Relaxed surfaces of Mg3Bi2 (Ia-3)

Miller indices refer to the conventional cell with roughly a = 13.6 Å. A slab's termination, or an adsorbate's site, needn't be the most stable one. Unless it was free, the lattice is the bulk crystal's, which may come from another functional.

A (111) slab (48 Bi and 72 Mg atoms), relaxed in r2SCAN with the first 40 atoms held:
120
Lattice="19.2277 0 0 9.6139 16.6517 0 0 0 24.6157" pbc="T T F"
Mg 21.531 9.722 11.155
Mg 16.882 9.796 11.155
Mg 19.271 13.785 11.155
Mg 19.416 5.61 11.298
Mg 14.378 13.684 11.298
Mg 23.889 14.01 11.298
Mg 12.118 1.228 11.392
Mg 4.619 5.543 11.392
Mg 12.105 9.88 11.392
Mg 16.767 1.253 11.462
Mg 2.316 1.505 11.462
Mg 9.759 13.894 11.462
Bi 19.097 2.851 12.201
Bi 16.955 7.014 12.201
Bi 23.904 11.176 12.201
Bi 16.824 15.113 12.201
Bi 26.438 15.113 12.201
Bi 12.148 15.339 12.201
Bi 4.807 2.775 12.308
Bi 14.421 2.775 12.308
Bi 9.614 11.101 12.308
Bi 19.228 11.101 12.308
Bi 9.744 2.7 12.414
Bi 7.08 6.863 12.414
Bi 12.017 7.089 12.414
Bi 21.631 7.089 12.414
Bi 14.551 11.026 12.414
Bi 21.501 15.189 12.414
Mg 4.995 0.007 13.224
Mg 7.298 4.046 13.154
Mg 12.075 4.297 13.154
Mg 16.724 4.322 13.224
Mg 9.469 8.309 13.154
Mg 7.123 12.322 13.224
Mg 14.566 8.193 13.318
Mg 24.078 8.518 13.318
Mg 19.04 16.593 13.318
Mg 19.185 8.417 13.461
Mg 21.574 12.406 13.461
Mg 16.925 12.48 13.461
Mg 7.352 4.208 7.701
Mg 11.908 4.263 7.701
Mg 9.582 8.181 7.701
Bi 7.281 1.414 7.881
Bi 14.362 5.599 7.881
Mg 23.919 8.254 7.868
Mg 14.417 8.462 7.868
Bi 7.198 9.639 7.881
Mg 19.348 16.587 7.868
Bi 16.991 9.49 8.221
Bi 21.742 9.97 8.221
Bi 18.951 13.844 8.221
Mg 21.608 4.361 8.342
Bi 19.049 5.457 8.272
Mg 12.2 12.41 8.342
Bi 24.205 13.769 8.272
Bi 14.429 14.077 8.272
Mg 23.875 16.533 8.342
Bi 16.702 1.296 8.407
Bi 2.385 1.539 8.407
Bi 11.989 1.545 8.436
Bi 4.957 5.496 8.436
Mg 19.56 8.221 8.362
Bi 11.895 9.611 8.436
Mg 16.567 12.253 8.362
Mg 21.556 12.829 8.362
Bi 9.754 13.817 8.407
Bi 9.614 5.551 8.758
Mg 19.06 2.666 9.284
Mg 26.616 15.173 9.284
Mg 12.007 15.464 9.284
Mg 4.957 2.391 9.42
Mg 14.679 3.097 9.42
Mg 16.682 6.697 9.366
Mg 24.315 11.099 9.366
Mg 9.206 11.164 9.42
Mg 16.686 15.508 9.366
Mg 9.386 2.639 9.617
Mg 12.249 6.809 9.617
Mg 7.207 7.204 9.617
Mg 19.456 2.911 14.998
Mg 12.021 14.999 14.998
Mg 26.206 15.394 14.998
Mg 14.163 2.453 15.195
Mg 4.657 3.16 15.195
Mg 21.769 6.695 15.25
Mg 10.022 11.039 15.195
Mg 14.141 11.103 15.25
Mg 21.773 15.505 15.25
Mg 9.782 2.884 15.332
Mg 7.221 6.738 15.332
Mg 11.839 7.029 15.332
Bi 0 0 15.857
Bi 4.657 0.055 16.18
Bi 7.229 4.012 16.208
Bi 16.852 4.005 16.18
Bi 12.139 4.255 16.208
Bi 9.473 8.385 16.208
Bi 7.333 12.592 16.18
Bi 9.792 0.093 16.344
Mg 7.233 1.19 16.274
Mg 14.581 5.669 16.274
Bi 4.799 8.125 16.344
Bi 14.251 8.433 16.344
Mg 16.9 9.373 16.254
Mg 7.028 9.792 16.274
Mg 21.888 9.949 16.254
Mg 18.895 13.981 16.254
Bi 19.505 8.358 16.395
Bi 16.714 12.233 16.395
Bi 21.465 12.713 16.395
Bi 21.56 4.136 16.734
Mg 19.108 5.615 16.748
Bi 12.03 12.563 16.734
Mg 24.039 13.74 16.748
Mg 14.537 13.948 16.748
Bi 24.093 16.603 16.734
Mg 2.262 1.343 16.915
Mg 16.934 1.287 16.915
Mg 9.646 14.022 16.915

A (110) slab (32 Bi and 48 Mg atoms), relaxed in r2SCAN with the first 40 atoms held:
80
Lattice="11.7745 0 0 -3.9248 11.1011 0 0 0 31.6028" pbc="T T F"
Mg 0.916 5.558 12.037
Mg 8.86 8.193 12.08
Bi -3.818 11.026 12.095
Bi 7.85 2.775 12.225
Mg 4.935 2.968 12.182
Bi 0 8.326 12.225
Mg 10.765 2.583 12.268
Bi 3.818 5.626 12.355
Mg 2.915 8.459 12.37
Mg -0.916 11.094 12.413
Mg 6.934 1.228 14.528
Bi -0.107 4.238 14.498
Mg 6.934 9.88 14.541
Bi 4.031 1.538 14.628
Mg 8.696 4.297 14.571
Bi 7.956 7.089 14.628
Mg 2.772 4.171 14.729
Mg 5.078 6.855 14.686
Mg -0.846 7.055 14.716
Bi 4.031 9.638 14.759
Mg 2.915 0.059 16.844
Bi 7.956 2.7 16.901
Mg -0.846 2.793 16.887
Bi 0 0 17.032
Bi 3.925 5.551 17.032
Mg 2.772 8.235 16.989
Mg 5.078 2.867 17.075
Mg 8.696 8.309 17.177
Bi -0.107 8.401 17.162
Mg 4.935 11.042 17.22
Bi 3.818 1.463 19.305
Mg 8.696 4.046 19.348
Mg 5.078 6.93 19.335
Bi -0.107 4.012 19.435
Mg 2.772 4.246 19.378
Bi 3.818 9.563 19.435
Mg 0.916 1.221 19.523
Mg -0.846 6.804 19.493
Mg 0.916 9.873 19.536
Bi 7.956 6.863 19.566
Bi 0.265 8.321 6.955
Bi 3.951 5.673 7.173
Bi -3.834 11.04 7.193
Bi 7.617 2.814 7.36
Mg 6.799 5.552 7.515
Mg 3.007 8.364 7.573
Mg 10.289 2.074 7.972
Mg 4.826 3.149 8.117
Mg 1.087 5.841 8.058
Mg -2.282 8.835 8.051
Mg 1.185 1.244 9.558
Mg 0.87 9.478 9.603
Mg 6.781 9.893 9.607
Bi 7.844 7.051 9.656
Mg 7.001 1.309 9.848
Bi -0.096 3.927 9.779
Mg 8.731 4.287 9.849
Mg 4.851 6.807 9.853
Bi 3.911 9.656 9.931
Bi 4.05 1.228 9.975
Bi 4.103 5.503 21.702
Mg 4.739 11.091 21.738
Mg 4.905 2.632 21.754
Bi 7.858 2.794 21.81
Bi 0.069 8.182 21.884
Mg 2.987 8.16 21.917
Bi 7.708 11.035 21.895
Mg -2.893 8.338 21.963
Mg -0.968 2.917 22.083
Mg 7.009 5.596 22.18
Mg 0.874 10.297 23.54
Mg 2.571 4.286 23.717
Mg -1.114 6.226 23.728
Mg 1.317 1.404 23.834
Mg 6.477 9.224 23.845
Mg 6.942 1.443 24.093
Bi 3.695 9.765 24.302
Bi 4.098 1.777 24.514
Bi 8.006 6.958 24.477
Bi -0.015 3.813 24.708
